Relaxed surfaces of VAl (P4/mmm)

Miller indices refer to the conventional cell with roughly a = 2.7 Å, c = 3.9 Å. A slab's termination, or an adsorbate's site, needn't be the most stable one. Unless it was free, the lattice is the bulk crystal's, which may come from another functional.

A (101) slab (10 Al and 10 V atoms), relaxed in r2SCAN:
20
Lattice="4.762 0 0 0 5.5141 0 0 0 23.5519" pbc="T T F"
Al 3.77 1.379 7.113
Al 3.77 4.136 7.113
V 1.392 0 7.447
V 1.392 2.757 7.447
V 4.703 0 9.532
Al 2.332 1.379 9.522
V 4.703 2.757 9.532
Al 2.332 4.136 9.522
V 3.139 0 11.776
Al 0.758 1.379 11.776
V 3.139 2.757 11.776
Al 0.758 4.136 11.776
V 1.575 0 14.02
Al 3.945 1.379 14.029
V 1.575 2.757 14.02
Al 3.945 4.136 14.029
V 0.123 0 16.105
V 0.123 2.757 16.105
Al 2.508 1.379 16.439
Al 2.508 4.136 16.439

A (110) slab (12 Al and 12 V atoms), relaxed in r2SCAN:
24
Lattice="3.8991 0 0 0 7.7653 0 0 0 24.3077" pbc="T T F"
Al 1.95 1.941 7.245
Al 1.95 5.824 7.245
V 0 0 7.37
V 0 3.883 7.37
V 1.95 0 9.204
Al 0 1.941 9.229
V 1.95 3.883 9.204
Al 0 5.824 9.229
V 0 0 11.205
Al 1.95 1.941 11.171
V 0 3.883 11.205
Al 1.95 5.824 11.171
V 1.95 0 13.103
Al 0 1.941 13.136
V 1.95 3.883 13.103
Al 0 5.824 13.136
V 0 0 15.104
Al 1.95 1.941 15.079
V 0 3.883 15.104
Al 1.95 5.824 15.079
V 1.95 0 16.937
V 1.95 3.883 16.937
Al 0 1.941 17.063
Al 0 5.824 17.063

A (100) slab (16 Al and 16 V atoms), relaxed in r2SCAN:
32
Lattice="5.5141 0 0 0 7.7653 0 0 0 25.5883" pbc="T T F"
V 0 0 7.632
V 2.757 0 7.632
Al 1.379 2.104 8.582
Al 4.136 2.104 8.582
Al 1.379 5.661 8.582
Al 4.136 5.661 8.582
V 0 0 10.073
V 2.757 0 10.073
V 0 3.883 10.132
V 2.757 3.883 10.132
Al 1.379 1.942 11.404
Al 4.136 1.942 11.404
Al 1.379 5.824 11.404
Al 4.136 5.824 11.404
V 0 0 12.777
V 2.757 0 12.777
V 0 3.883 12.812
V 2.757 3.883 12.812
Al 1.379 1.941 14.184
Al 4.136 1.941 14.184
Al 1.379 5.824 14.184
Al 4.136 5.824 14.184
V 0 0 15.456
V 2.757 0 15.456
V 0 3.883 15.515
V 2.757 3.883 15.515
Al 1.379 1.778 17.006
Al 4.136 1.778 17.006
Al 1.379 5.987 17.006
Al 4.136 5.987 17.006
V 0 3.883 17.956
V 2.757 3.883 17.956

A (201) slab (36 Al and 36 V atoms), relaxed in r2SCAN:
72
Lattice="5.5141 0 0 0 16.4805 0 0 0 26.2518" pbc="T T F"
V 0 16.219 7.491
V 2.757 16.219 7.491
Al 1.379 13.924 7.829
Al 4.136 13.924 7.829
Al 1.379 5.967 8.024
Al 4.136 5.967 8.024
V 0 3.716 8.73
V 2.757 3.716 8.73
V 0 11.774 8.807
V 2.757 11.774 8.807
Al 1.379 1.376 9.112
Al 4.136 1.376 9.112
Al 1.379 9.432 9.055
Al 4.136 9.432 9.055
V 0 15.516 9.861
V 2.757 15.516 9.861
V 0 7.273 9.958
V 2.757 7.273 9.958
Al 1.379 13.245 10.542
Al 4.136 13.245 10.542
Al 1.379 5.038 10.587
Al 4.136 5.038 10.587
V 0 2.723 11.14
V 2.757 2.723 11.14
V 0 10.947 11.202
V 2.757 10.947 11.202
Al 1.379 0.436 11.78
Al 4.136 0.436 11.78
Al 1.379 8.67 11.815
Al 4.136 8.67 11.815
V 0 6.414 12.522
V 2.757 6.414 12.522
V 0 14.637 12.475
V 2.757 14.637 12.475
Al 1.379 4.105 13.126
Al 4.136 4.105 13.126
Al 1.379 12.345 13.126
Al 4.136 12.345 13.126
V 0 1.795 13.729
V 2.757 1.795 13.729
V 0 10.053 13.776
V 2.757 10.053 13.776
Al 1.379 16.02 14.437
Al 4.136 16.02 14.437
Al 1.379 7.773 14.472
Al 4.136 7.773 14.472
V 0 5.486 15.111
V 2.757 5.486 15.111
V 0 13.743 15.05
V 2.757 13.743 15.05
Al 1.379 3.172 15.665
Al 4.136 3.172 15.665
Al 1.379 11.445 15.71
Al 4.136 11.445 15.71
V 0 0.936 16.293
V 2.757 0.936 16.293
V 0 9.174 16.391
V 2.757 9.174 16.391
Al 1.379 6.833 17.14
Al 4.136 6.833 17.14
Al 1.379 15.258 17.197
Al 4.136 15.258 17.197
V 0 12.916 17.445
V 2.757 12.916 17.445
V 0 4.493 17.522
V 2.757 4.493 17.522
Al 1.379 2.242 18.228
Al 4.136 2.242 18.228
Al 1.379 10.766 18.423
Al 4.136 10.766 18.423
V 0 8.471 18.76
V 2.757 8.471 18.76
